Relaxed point defects in GaNZn2O2 (Cmc21)

Each is one defect in a periodic cell, named by the atoms that it adds and removes. Nearby atoms may have rearranged, and its site needn't be the most stable one. Unless it was free, the lattice is the bulk crystal's, which may come from another functional.

O in place of one Zn atom (Ga12N12O25Zn23, charge +2), loosely relaxed in r2SCAN:
72
Lattice="-9.6125 0 0 -4.8062 -8.3799 0 0 0 10.4173" pbc="T T T"
Ga -9.612 -3.757 0.001
Zn -8.041 -0.884 0.046
Zn -4.798 -0.899 0.043
Zn -1.547 -0.86 0.037
Ga -6.65 -3.648 0.103
Ga -2.946 -3.628 0.104
N -9.616 -3.797 1.907
N -6.41 -3.789 1.94
N -3.21 -3.78 1.934
O -11.219 -6.456 2.001
O -8.024 -6.457 2.003
O -8.008 -0.93 2.004
O -4.81 -0.913 2.006
O -1.603 -0.92 1.998
O -4.812 -6.433 2.183
Zn -12.827 -7.455 2.606
Zn -9.622 -7.449 2.64
Zn -6.415 -7.448 2.612
Ga -11.2 -4.643 2.606
Ga -8.036 -4.641 2.608
Ga -4.809 -4.616 2.63
Zn -9.616 -1.93 2.6
Zn -6.404 -1.897 2.617
Zn -3.21 -1.886 2.613
N -11.212 -4.584 4.515
N -8.013 -4.584 4.515
O -12.795 -7.485 4.597
O -9.614 -7.469 4.608
O -6.429 -7.481 4.602
N -4.805 -4.568 4.556
O -9.609 -1.929 4.61
O -6.404 -1.922 4.622
O -3.2 -1.919 4.616
Zn -4.802 -6.498 5.076
Zn -11.21 -6.459 5.181
Zn -8.015 -6.458 5.18
Ga -9.612 -3.76 5.194
Ga -6.429 -3.75 5.171
Ga -3.182 -3.745 5.167
Zn -8.014 -0.93 5.247
Zn -4.802 -0.92 5.249
Zn -1.587 -0.93 5.245
N -9.615 -3.794 7.115
N -6.418 -3.8 7.139
N -3.195 -3.799 7.134
O -11.22 -6.455 7.202
O -8.02 -6.452 7.201
O -4.807 -6.505 7.159
O -8.009 -0.931 7.221
O -4.807 -0.918 7.226
O -1.602 -0.93 7.219
Ga -4.806 -4.679 7.44
Zn -12.813 -7.465 7.834
Zn -6.428 -7.461 7.819
Zn -9.619 -7.448 7.839
Ga -11.199 -4.635 7.772
Ga -8.032 -4.632 7.778
Zn -9.613 -1.932 7.795
Zn -6.406 -1.918 7.784
Zn -3.207 -1.917 7.783
O -6.525 -7.485 9.744
N -11.202 -4.602 9.701
N -8.028 -4.601 9.707
O -12.708 -7.51 9.759
O -9.618 -7.458 9.814
N -4.813 -4.976 9.848
O -6.386 -1.951 9.824
O -9.609 -1.933 9.827
O -3.215 -1.939 9.819
O -4.822 -6.094 10.264
Zn -11.226 -6.466 10.407
Zn -8.013 -6.465 10.412

O in place of one Zn atom (Ga12N12O25Zn23, charge -2), loosely relaxed in r2SCAN:
72
Lattice="-9.6125 0 0 -4.8062 -8.3799 0 0 0 10.4173" pbc="T T T"
Zn -8.036 -0.882 0.024
Zn -4.801 -0.891 0.016
Zn -1.582 -0.922 0.03
O -4.951 -5.523 0.328
N -9.617 -3.825 1.9
N -6.447 -3.751 1.903
N -3.19 -3.805 1.876
O -11.213 -6.459 2.011
O -8.005 -6.45 2.008
O -8.004 -0.955 2.007
O -1.636 -0.977 2.014
O -4.805 -0.904 2.013
Ga -4.829 -4.767 2.312
Zn -12.766 -7.502 2.628
Zn -6.475 -7.524 2.641
Zn -9.606 -7.432 2.614
O -4.82 -6.611 2.635
Ga -11.231 -4.615 2.582
Ga -8.001 -4.606 2.586
Zn -9.616 -1.952 2.55
Zn -3.25 -1.987 2.596
Zn -6.39 -1.94 2.608
N -4.809 -4.523 4.411
N -11.218 -4.584 4.504
N -8.01 -4.585 4.506
O -9.611 -7.473 4.595
O -9.609 -1.943 4.579
O -6.398 -1.92 4.625
O -3.213 -1.932 4.616
O -12.741 -7.52 4.661
O -6.485 -7.526 4.672
Zn -4.808 -6.447 4.921
Zn -11.204 -6.447 5.196
Zn -8.019 -6.444 5.195
Ga -9.612 -3.779 5.182
Ga -6.374 -3.787 5.166
Ga -3.241 -3.796 5.17
Zn -1.598 -0.976 5.246
Zn -8.013 -0.965 5.253
Zn -4.801 -0.925 5.256
O -4.815 -6.476 7.107
N -9.614 -3.799 7.099
N -6.397 -3.807 7.104
N -3.225 -3.816 7.112
O -11.2 -6.452 7.202
O -8.036 -6.447 7.2
O -1.602 -0.969 7.2
O -8.021 -0.95 7.21
O -4.809 -0.893 7.231
Zn -6.392 -7.464 7.801
Zn -12.862 -7.446 7.833
Ga -4.817 -4.696 7.787
Ga -11.218 -4.617 7.779
Ga -8.007 -4.612 7.784
Zn -9.615 -1.945 7.813
Zn -6.41 -1.94 7.805
Zn -3.216 -1.945 7.799
Zn -9.618 -7.431 7.919
O -12.607 -7.572 9.698
O -6.564 -7.621 9.675
N -11.195 -4.579 9.693
N -7.999 -4.575 9.699
N -4.8 -4.442 9.734
O -9.602 -1.958 9.831
O -6.403 -1.892 9.812
O -3.211 -1.919 9.808
O -9.574 -7.414 9.877
Zn -11.257 -6.444 10.381
Zn -7.847 -6.439 10.381
Ga -9.599 -3.799 10.398
Ga -6.449 -3.715 10.412
Ga -3.143 -3.736 10.392

O in place of one Zn atom (Ga12N12O25Zn23, charge -4), loosely relaxed in r2SCAN:
72
Lattice="-9.6125 0 0 -4.8062 -8.3799 0 0 0 10.4173" pbc="T T T"
Zn -7.902 -0.958 0.014
Zn -1.689 -0.958 0.019
O -9.611 -7.744 0.376
N -9.61 -3.794 1.928
N -6.388 -3.781 1.929
N -3.221 -3.776 1.933
O -4.807 -6.438 2.013
O -8.014 -0.929 2.009
O -1.586 -0.928 2.015
O -7.939 -6.415 2.142
O -11.289 -6.413 2.16
Zn -9.616 -7.532 2.307
Zn -12.835 -7.463 2.606
Zn -6.395 -7.461 2.608
Ga -11.228 -4.591 2.589
Ga -7.992 -4.596 2.586
Ga -4.803 -4.59 2.626
Zn -6.425 -1.951 2.616
Zn -9.607 -1.944 2.596
Zn -3.174 -1.949 2.63
O -4.802 -0.994 2.83
N -11.209 -4.563 4.503
N -8.004 -4.565 4.499
O -12.883 -7.553 4.578
O -6.331 -7.547 4.578
N -4.801 -4.615 4.557
O -9.604 -1.956 4.618
O -9.603 -7.417 4.747
O -6.502 -2.018 4.702
O -3.092 -2.013 4.71
Zn -11.26 -6.465 5.003
Zn -7.95 -6.462 5.012
Zn -4.798 -0.976 4.954
Zn -4.798 -6.483 5.246
Ga -9.605 -3.808 5.223
Ga -6.426 -3.829 5.287
Ga -3.173 -3.827 5.288
Zn -8.021 -0.971 5.311
Zn -1.569 -0.965 5.312
O -11.473 -6.529 6.953
O -7.77 -6.539 6.964
N -9.613 -3.843 7.118
O -4.809 -1.019 7.052
N -6.446 -3.902 7.187
N -3.168 -3.898 7.186
O -4.813 -6.515 7.255
O -8.037 -0.984 7.269
O -1.575 -0.98 7.269
Zn -9.626 -7.525 7.361
Ga -4.806 -4.656 7.838
Zn -6.377 -2.009 7.823
Zn -3.24 -2.004 7.824
Zn -12.83 -7.517 7.881
Zn -6.407 -7.516 7.891
Ga -11.108 -4.851 7.884
Ga -8.118 -4.853 7.879
Zn -9.615 -2.039 7.871
O -9.628 -6.178 8.642
O -12.801 -7.471 9.847
N -11.257 -4.584 9.815
N -7.966 -4.596 9.81
N -4.802 -4.602 9.755
O -6.46 -1.995 9.763
O -3.135 -1.988 9.764
O -6.417 -7.469 9.856
O -9.603 -1.924 9.875
Zn -11.009 -6.538 10.297
Zn -8.21 -6.546 10.301
Zn -4.799 -6.452 10.4
Ga -9.608 -3.804 10.415
Ga -6.391 -3.739 10.41
Ga -3.218 -3.73 10.416

O in place of one Zn atom (Ga12N12O25Zn23, charge +1, atomic moments summing to 0.8 μB), loosely relaxed in r2SCAN:
72
Lattice="-9.6125 0 0 -4.8062 -8.3799 0 0 0 10.4173" pbc="T T T"
Ga -9.617 -3.765 0.006
Zn -4.794 -0.899 0.045
Zn -1.572 -0.888 0.047
Ga -6.609 -3.666 0.09
Ga -3.023 -3.687 0.087
Zn -8.047 -0.884 0.05
N -9.61 -3.8 1.913
N -6.403 -3.799 1.932
N -3.212 -3.8 1.939
O -11.218 -6.46 2.009
O -8.028 -6.458 2.011
O -8.004 -0.933 2.009
O -4.808 -0.917 2.012
O -1.61 -0.937 2.011
O -4.818 -6.458 2.231
Zn -12.836 -7.453 2.613
Zn -9.622 -7.452 2.643
Zn -6.415 -7.457 2.608
Ga -11.203 -4.636 2.604
Ga -8.026 -4.639 2.609
Ga -4.808 -4.65 2.622
Zn -9.616 -1.933 2.6
Zn -6.402 -1.917 2.613
Zn -3.213 -1.92 2.612
N -11.215 -4.581 4.516
N -8.009 -4.58 4.518
N -4.806 -4.56 4.549
O -12.791 -7.486 4.617
O -9.614 -7.468 4.614
O -6.439 -7.488 4.614
O -9.609 -1.931 4.614
O -6.404 -1.92 4.621
O -3.203 -1.922 4.622
Zn -4.81 -6.485 5.073
Zn -11.213 -6.451 5.183
Zn -8.011 -6.453 5.185
Ga -9.613 -3.766 5.197
Ga -6.419 -3.753 5.183
Ga -3.193 -3.754 5.182
Zn -8.014 -0.933 5.247
Zn -1.591 -0.933 5.247
Zn -4.801 -0.921 5.252
O -4.819 -6.495 7.15
N -9.616 -3.793 7.119
N -6.421 -3.791 7.134
N -3.199 -3.795 7.133
O -11.219 -6.45 7.204
O -8.022 -6.446 7.204
O -8.017 -0.932 7.222
O -4.81 -0.911 7.23
O -1.605 -0.933 7.219
Ga -4.812 -4.668 7.534
Zn -12.83 -7.455 7.814
Zn -6.422 -7.459 7.839
Ga -11.205 -4.627 7.781
Ga -8.028 -4.624 7.786
Zn -9.62 -1.934 7.802
Zn -6.412 -1.915 7.789
Zn -3.208 -1.918 7.794
Zn -9.62 -7.44 7.85
O -12.667 -7.529 9.732
O -6.568 -7.536 9.744
N -4.728 -4.81 9.693
N -11.202 -4.598 9.706
N -8.021 -4.597 9.713
O -9.621 -7.457 9.823
O -3.233 -1.965 9.826
O -9.61 -1.937 9.834
O -6.389 -1.948 9.828
O -4.748 -5.978 10.097
Zn -11.223 -6.458 10.414
Zn -7.997 -6.467 10.415

O in place of one Zn atom (Ga12N12O25Zn23, charge -1, atomic moments summing to 0.8 μB), loosely relaxed in r2SCAN:
72
Lattice="-9.6125 0 0 -4.8062 -8.3799 0 0 0 10.4173" pbc="T T T"
Ga -6.468 -3.722 0.01
Ga -3.134 -3.724 0.013
Zn -8.016 -0.904 0.03
Zn -4.777 -0.878 0.025
Zn -1.562 -0.932 0.042
N -9.606 -3.826 1.903
N -6.392 -3.825 1.9
N -3.208 -3.828 1.905
O -11.219 -6.47 2.013
O -8.024 -6.47 2.009
O -7.987 -0.964 2.013
O -1.609 -0.976 2.022
O -4.798 -0.924 2.013
O -4.824 -6.536 2.475
Zn -12.804 -7.492 2.622
Zn -9.623 -7.455 2.63
Zn -6.451 -7.504 2.617
Ga -4.799 -4.692 2.572
Ga -11.214 -4.636 2.587
Ga -8.003 -4.638 2.585
Zn -9.601 -1.959 2.581
Zn -6.384 -1.962 2.59
Zn -3.221 -1.97 2.593
N -11.21 -4.583 4.505
N -8.005 -4.585 4.502
N -4.803 -4.541 4.518
O -12.767 -7.504 4.644
O -9.613 -7.469 4.607
O -6.463 -7.511 4.641
O -9.597 -1.942 4.6
O -6.394 -1.919 4.607
O -3.204 -1.925 4.61
Zn -4.811 -6.474 5.021
Zn -11.212 -6.448 5.196
Zn -8.011 -6.449 5.194
Ga -9.607 -3.78 5.19
Ga -6.404 -3.762 5.176
Ga -3.201 -3.766 5.185
Zn -1.586 -0.959 5.245
Zn -8.003 -0.949 5.255
Zn -4.795 -0.923 5.255
O -4.824 -6.46 7.13
N -9.617 -3.796 7.11
N -6.425 -3.773 7.101
N -3.206 -3.777 7.113
O -11.22 -6.442 7.208
O -8.029 -6.439 7.2
O -8.017 -0.924 7.217
O -4.804 -0.884 7.232
O -1.586 -0.938 7.2
Ga -4.821 -4.642 7.667
Ga -11.221 -4.61 7.79
Ga -8.015 -4.612 7.786
Zn -9.611 -1.936 7.807
Zn -6.409 -1.908 7.798
Zn -3.195 -1.906 7.806
Zn -12.862 -7.433 7.856
Zn -9.618 -7.416 7.898
Zn -6.39 -7.447 7.851
N -4.76 -4.513 9.641
O -12.692 -7.554 9.745
O -6.677 -7.649 9.703
N -11.206 -4.578 9.709
N -7.995 -4.587 9.707
O -9.592 -1.959 9.83
O -6.369 -1.936 9.822
O -3.219 -1.939 9.822
O -9.644 -7.422 9.858
O -4.874 -5.702 10.305
Zn -7.961 -6.458 10.388
Zn -11.29 -6.446 10.391
Ga -9.601 -3.793 10.403

O in place of one Zn atom (Ga12N12O25Zn23, charge -3, atomic moments summing to 0.9 μB), loosely relaxed in r2SCAN:
72
Lattice="-9.6125 0 0 -4.8062 -8.3799 0 0 0 10.4173" pbc="T T T"
Zn -7.92 -0.975 0.014
Zn -1.662 -0.976 0.017
O -9.619 -7.836 0.515
N -9.612 -3.8 1.91
N -6.398 -3.778 1.904
N -3.214 -3.774 1.905
O -4.809 -6.438 2.012
O -8.027 -0.917 2.01
O -1.579 -0.916 2.014
O -11.304 -6.402 2.115
O -7.932 -6.405 2.105
Zn -9.619 -7.463 2.472
Zn -12.842 -7.459 2.624
Zn -6.395 -7.455 2.623
Ga -11.23 -4.582 2.587
Ga -7.994 -4.586 2.585
Ga -4.805 -4.583 2.591
Zn -9.61 -1.949 2.593
Zn -6.428 -1.939 2.572
Zn -3.182 -1.935 2.574
O -4.807 -0.977 2.76
N -11.209 -4.565 4.503
N -8.008 -4.566 4.502
N -4.801 -4.597 4.523
O -12.86 -7.521 4.603
O -6.352 -7.518 4.603
O -9.604 -7.391 4.617
O -9.604 -1.962 4.629
O -6.498 -1.995 4.666
O -3.099 -1.99 4.665
Zn -4.801 -0.963 4.922
Zn -11.246 -6.449 5.063
Zn -7.963 -6.449 5.067
Zn -4.798 -6.456 5.222
Ga -9.607 -3.811 5.229
Ga -6.417 -3.802 5.236
Ga -3.183 -3.798 5.237
Zn -8.021 -0.962 5.288
Zn -1.573 -0.96 5.288
O -11.341 -6.5 7.042
O -7.888 -6.503 7.046
O -4.804 -1.032 6.998
N -6.418 -3.869 7.143
N -3.192 -3.867 7.143
O -4.81 -6.507 7.237
N -9.611 -3.881 7.15
O -8.031 -0.966 7.25
O -1.576 -0.964 7.25
Zn -9.616 -7.581 7.46
Ga -4.804 -4.649 7.821
Zn -6.374 -1.982 7.816
Zn -3.239 -1.98 7.818
Zn -12.808 -7.495 7.866
Zn -6.422 -7.496 7.873
Ga -11.2 -4.75 7.857
Ga -8.022 -4.749 7.854
Zn -9.612 -2.02 7.859
O -9.618 -6.6 9.02
N -4.803 -4.613 9.733
O -12.817 -7.491 9.835
O -6.408 -7.489 9.842
N -11.245 -4.621 9.775
N -7.971 -4.629 9.773
O -6.467 -1.997 9.752
O -3.117 -1.994 9.751
O -9.6 -1.952 9.86
Zn -11.088 -6.585 10.388
Zn -8.145 -6.591 10.383
Zn -4.804 -6.462 10.397
Ga -9.606 -3.829 10.395
Ga -6.396 -3.747 10.387
Ga -3.21 -3.742 10.388

O in place of one Ga atom (Ga11N12O25Zn24, charge +1, atomic moments summing to 1.6 μB), loosely relaxed in r2SCAN:
72
Lattice="-9.6125 0 0 -4.8062 -8.3799 0 0 0 10.4173" pbc="T T T"
Zn -8.041 -0.918 0.005
Zn -4.826 -0.926 0.038
Zn -1.615 -0.925 0.004
Zn -8.045 -6.534 0.058
Ga -6.38 -3.699 0.071
O -9.299 -3.989 0.221
N -9.401 -3.935 1.663
N -3.169 -3.786 1.878
O -11.161 -6.478 1.995
O -7.959 -6.512 2.048
O -4.775 -6.463 2.006
N -6.33 -3.779 1.955
O -7.962 -0.933 1.996
O -4.781 -0.907 2.013
O -1.568 -0.946 1.995
Ga -11.196 -4.639 2.482
Zn -9.566 -1.955 2.451
Zn -12.794 -7.466 2.621
Ga -7.849 -4.697 2.616
Ga -4.746 -4.63 2.609
Zn -6.369 -1.92 2.636
Zn -3.184 -1.929 2.585
Zn -9.581 -7.47 2.697
Zn -6.338 -7.498 2.668
N -11.178 -4.562 4.409
N -8.004 -4.596 4.504
N -4.805 -4.591 4.524
O -9.591 -1.957 4.489
O -12.807 -7.467 4.588
O -6.401 -7.464 4.637
O -6.391 -1.94 4.643
O -3.195 -1.925 4.592
O -9.588 -7.468 4.658
Zn -11.209 -6.433 5.136
Zn -4.786 -6.454 5.205
Ga -9.6 -3.761 5.171
Ga -6.411 -3.777 5.232
Ga -3.191 -3.767 5.155
Zn -1.567 -0.955 5.199
Zn -8.014 -0.938 5.203
Zn -7.994 -6.447 5.251
Zn -4.788 -0.943 5.264
N -3.258 -3.781 7.074
N -9.676 -3.745 7.102
O -11.246 -6.442 7.154
O -4.834 -6.444 7.226
N -6.491 -3.797 7.179
O -8.031 -0.898 7.163
O -4.837 -0.898 7.235
O -1.649 -0.88 7.161
O -8.055 -6.386 7.309
Ga -11.267 -4.597 7.716
Zn -12.84 -7.452 7.83
Zn -9.664 -7.431 7.828
Zn -6.434 -7.443 7.846
Ga -4.852 -4.601 7.79
Zn -9.658 -1.887 7.826
Zn -6.45 -1.904 7.784
Zn -3.221 -1.917 7.762
Ga -8.131 -4.544 7.853
N -11.497 -4.746 9.601
N -4.883 -4.58 9.715
O -9.636 -1.641 9.714
O -9.624 -7.465 9.818
O -12.813 -7.431 9.812
O -6.458 -7.406 9.827
O -6.429 -1.923 9.826
O -3.237 -1.91 9.796
N -8.153 -4.541 9.996
Zn -11.212 -6.484 10.399
Zn -4.815 -6.454 10.389
Ga -3.285 -3.721 10.39

O in place of one Ga atom (Ga11N12O25Zn24, charge -1), loosely relaxed in r2SCAN:
72
Lattice="-9.6125 0 0 -4.8062 -8.3799 0 0 0 10.4173" pbc="T T T"
Ga -3.237 -3.752 0.039
Zn -4.76 -0.951 0.037
Zn -1.529 -0.978 0.019
Zn -7.927 -0.908 0.006
Zn -11.09 -6.441 0.056
O -10.187 -3.609 0.294
N -9.846 -3.896 1.719
N -6.453 -3.815 1.866
N -3.298 -3.8 1.946
O -8.077 -6.509 1.995
O -4.849 -6.476 2.004
O -8.053 -0.959 2.004
O -4.837 -0.919 2.022
O -1.649 -0.944 2.013
O -11.272 -6.511 2.071
Ga -8.094 -4.637 2.391
Zn -9.668 -2.002 2.474
Zn -6.438 -1.966 2.546
Zn -12.892 -7.499 2.639
Zn -6.455 -7.467 2.59
Ga -11.366 -4.677 2.622
Ga -4.882 -4.638 2.595
Zn -3.246 -1.944 2.609
Zn -9.656 -7.47 2.691
N -8.065 -4.562 4.366
N -11.237 -4.609 4.522
N -4.817 -4.606 4.519
O -9.628 -1.952 4.516
O -12.831 -7.468 4.619
O -6.426 -7.469 4.571
O -3.22 -1.955 4.63
O -6.408 -1.936 4.564
O -9.646 -7.48 4.664
Zn -8.02 -6.417 5.132
Ga -6.443 -3.784 5.14
Zn -4.832 -6.467 5.21
Ga -9.626 -3.779 5.177
Ga -3.212 -3.794 5.244
Zn -8.024 -0.957 5.186
Zn -1.6 -0.937 5.198
Zn -11.241 -6.455 5.273
Zn -4.822 -0.96 5.261
O -7.991 -6.458 7.135
N -9.558 -3.765 7.094
N -6.37 -3.792 7.053
O -7.927 -0.867 7.132
O -1.602 -0.902 7.146
O -4.789 -6.471 7.227
N -3.135 -3.814 7.182
O -4.777 -0.91 7.228
O -11.185 -6.391 7.315
Zn -9.57 -7.433 7.839
Ga -7.959 -4.608 7.826
Ga -4.786 -4.615 7.798
Zn -9.553 -1.913 7.79
Zn -6.398 -1.942 7.777
Zn -3.165 -1.922 7.798
Zn -12.803 -7.463 7.91
Zn -6.412 -7.465 7.879
Ga -11.092 -4.54 7.925
O -9.524 -1.355 9.575
N -7.883 -4.658 9.66
N -4.751 -4.601 9.71
O -9.583 -7.505 9.816
O -6.428 -7.465 9.844
O -6.34 -1.928 9.799
O -3.167 -1.942 9.831
O -12.7 -7.355 9.873
N -11.121 -4.52 9.996
Ga -6.411 -3.802 10.345
Zn -4.809 -6.483 10.365
Zn -8.014 -6.413 10.355

O in place of one Ga atom (Ga11N12O25Zn24, charge -3), loosely relaxed in r2SCAN:
72
Lattice="-9.6125 0 0 -4.8062 -8.3799 0 0 0 10.4173" pbc="T T T"
Zn -8.023 -6.381 0.012
Zn -10.972 -6.106 0.034
Zn -4.825 -0.875 0.062
Zn -7.86 -0.745 0.056
N -6.413 -3.83 1.902
N -3.23 -3.817 1.916
O -11.191 -6.45 2.049
O -4.814 -6.487 2.018
O -1.584 -0.967 1.968
O -7.972 -0.891 2.023
O -8.01 -6.507 2.06
N -9.614 -3.844 2.05
O -4.809 -0.911 2.05
Zn -9.578 -2.003 2.474
Zn -6.407 -7.515 2.587
Zn -12.801 -7.418 2.623
Ga -11.195 -4.585 2.599
Ga -8.043 -4.63 2.573
Ga -4.825 -4.645 2.581
Zn -6.409 -1.979 2.563
Zn -3.187 -1.946 2.561
Zn -9.619 -7.443 2.687
N -7.983 -4.656 4.522
N -4.816 -4.653 4.505
N -11.255 -4.635 4.543
O -12.825 -7.501 4.604
O -6.397 -7.536 4.59
O -9.599 -1.956 4.583
O -6.387 -1.978 4.585
O -3.208 -1.958 4.595
O -9.629 -7.509 4.666
Ga -9.604 -3.815 5.137
Zn -11.242 -6.486 5.243
Zn -7.983 -6.502 5.213
Zn -4.816 -6.509 5.238
Ga -6.409 -3.825 5.195
Ga -3.233 -3.807 5.186
Zn -8.008 -0.981 5.226
Zn -4.806 -0.985 5.267
Zn -1.568 -0.996 5.265
N -9.612 -3.868 7.05
N -6.405 -3.833 7.095
N -3.257 -3.822 7.091
O -7.932 -0.947 7.141
O -7.999 -6.548 7.207
O -1.638 -0.983 7.203
O -4.814 -0.933 7.232
O -11.265 -6.508 7.252
O -4.827 -6.53 7.26
Ga -11.239 -4.634 7.724
Ga -8.018 -4.665 7.826
Ga -4.834 -4.664 7.815
Zn -6.425 -1.984 7.81
Zn -3.216 -1.975 7.828
Zn -9.633 -7.458 7.873
Zn -12.888 -7.603 8.026
Zn -6.416 -7.569 7.989
Zn -9.625 -2.122 8.007
O -9.399 -0.838 9.41
N -11.291 -4.337 9.621
N -7.953 -4.649 9.662
N -4.84 -4.621 9.727
O -10.503 -3.127 9.718
O -9.627 -7.433 9.845
O -6.387 -1.916 9.837
O -3.315 -1.905 9.836
O -6.495 -7.5 9.944
O -12.59 -7.158 9.938
Zn -4.826 -6.528 10.368
Ga -6.489 -3.808 10.38
Ga -3.307 -3.742 10.41
Zn -1.449 -1.183 10.368

O in place of one Ga atom (Ga11N12O25Zn24, charge +2, atomic moments summing to 0.7 μB), loosely relaxed in r2SCAN:
72
Lattice="-9.6125 0 0 -4.8062 -8.3799 0 0 0 10.4173" pbc="T T T"
Zn -4.828 -0.927 0.033
Zn -8.034 -6.575 0.066
Ga -6.342 -3.691 0.078
O -9.276 -3.976 0.226
N -9.382 -3.943 1.625
N -3.179 -3.777 1.877
O -11.157 -6.47 1.991
O -7.96 -6.512 2.042
O -4.773 -6.465 2.006
N -6.332 -3.773 1.956
O -7.968 -0.943 1.989
O -4.79 -0.906 2.004
O -1.577 -0.939 1.983
Ga -11.239 -4.65 2.51
Zn -9.582 -1.921 2.47
Zn -12.793 -7.471 2.621
Ga -7.837 -4.707 2.626
Ga -4.746 -4.638 2.615
Zn -6.369 -1.914 2.645
Zn -3.193 -1.92 2.587
Zn -9.582 -7.473 2.7
Zn -6.336 -7.495 2.679
N -11.182 -4.562 4.419
N -8.009 -4.593 4.505
N -4.807 -4.587 4.525
O -9.599 -1.953 4.484
O -12.809 -7.466 4.583
O -6.404 -7.46 4.641
O -6.397 -1.937 4.645
O -3.198 -1.917 4.592
O -9.59 -7.463 4.655
Zn -11.211 -6.438 5.141
Zn -4.786 -6.453 5.204
Ga -9.603 -3.753 5.17
Ga -6.415 -3.772 5.231
Ga -3.197 -3.752 5.159
Zn -8.019 -0.935 5.209
Zn -1.574 -0.949 5.207
Zn -7.998 -6.447 5.251
Zn -4.793 -0.937 5.264
N -3.258 -3.779 7.077
N -9.675 -3.742 7.102
O -11.244 -6.442 7.156
O -4.832 -6.441 7.224
N -6.487 -3.794 7.18
O -8.04 -0.901 7.17
O -4.837 -0.895 7.234
O -1.641 -0.883 7.172
O -8.053 -6.386 7.316
Ga -11.267 -4.601 7.712
Zn -12.839 -7.448 7.822
Zn -9.663 -7.431 7.821
Zn -6.43 -7.438 7.835
Ga -4.851 -4.603 7.788
Ga -8.124 -4.546 7.83
Zn -9.657 -1.889 7.822
Zn -6.446 -1.9 7.771
Zn -3.225 -1.915 7.756
N -11.476 -4.742 9.604
N -4.872 -4.586 9.715
O -9.635 -1.687 9.726
O -9.621 -7.459 9.817
O -12.811 -7.441 9.81
O -6.444 -7.415 9.823
O -6.431 -1.931 9.819
O -3.238 -1.908 9.793
N -8.181 -4.545 10.019
Zn -11.215 -6.487 10.395
Zn -4.804 -6.455 10.392
Ga -3.273 -3.718 10.387
Zn -8.039 -0.922 10.414
Zn -1.616 -0.933 10.413

O in place of one Ga atom (Ga11N12O25Zn24, charge -2, atomic moments summing to 0.8 μB), loosely relaxed in r2SCAN:
72
Lattice="-9.6125 0 0 -4.8062 -8.3799 0 0 0 10.4173" pbc="T T T"
Zn -11.071 -6.305 0.011
Ga -3.334 -3.767 0.02
Zn -1.502 -1.14 0.012
Zn -4.794 -0.922 0.045
Zn -7.9 -0.84 0.04
N -6.411 -3.817 1.89
N -3.236 -3.808 1.929
O -8.022 -6.486 2.036
O -4.819 -6.473 2.009
O -11.202 -6.437 2.025
N -9.634 -3.802 2.028
O -7.979 -0.884 2.02
O -4.801 -0.91 2.029
O -1.604 -0.945 2.01
Ga -8.041 -4.614 2.533
Zn -9.589 -1.957 2.512
Zn -6.408 -1.965 2.549
Zn -6.419 -7.479 2.597
Zn -12.813 -7.415 2.621
Ga -11.213 -4.58 2.597
Ga -4.832 -4.635 2.588
Zn -3.197 -1.944 2.591
Zn -9.622 -7.443 2.659
N -11.234 -4.605 4.538
N -7.999 -4.616 4.488
N -4.811 -4.626 4.512
O -12.817 -7.467 4.6
O -9.627 -7.492 4.639
O -6.403 -7.506 4.59
O -6.386 -1.951 4.571
O -3.206 -1.954 4.619
O -9.596 -1.933 4.593
Zn -11.224 -6.459 5.226
Zn -7.994 -6.468 5.184
Zn -4.82 -6.486 5.222
Ga -9.598 -3.785 5.161
Ga -6.414 -3.796 5.176
Ga -3.219 -3.802 5.211
Zn -1.58 -0.965 5.249
Zn -7.992 -0.947 5.195
Zn -4.805 -0.963 5.253
N -9.594 -3.806 7.088
N -6.399 -3.807 7.08
N -3.219 -3.828 7.13
O -7.934 -0.903 7.134
O -11.232 -6.466 7.249
O -8.002 -6.513 7.18
O -4.828 -6.512 7.243
O -1.625 -0.952 7.194
O -4.802 -0.926 7.222
Zn -9.608 -7.452 7.847
Ga -11.187 -4.606 7.769
Ga -7.996 -4.646 7.83
Ga -4.834 -4.649 7.806
Zn -9.554 -1.996 7.848
Zn -6.413 -1.961 7.8
Zn -3.205 -1.957 7.804
Zn -12.847 -7.52 7.94
Zn -6.431 -7.528 7.96
O -9.473 -1.125 9.499
N -7.945 -4.67 9.661
N -4.843 -4.631 9.715
N -11.303 -4.454 9.727
O -9.619 -7.477 9.821
O -6.368 -1.932 9.821
O -3.247 -1.945 9.824
O -6.482 -7.523 9.916
O -12.68 -7.281 9.885
O -10.468 -3.449 10.174
Zn -4.85 -6.523 10.367
Zn -8.024 -6.408 10.403
Ga -6.486 -3.817 10.37
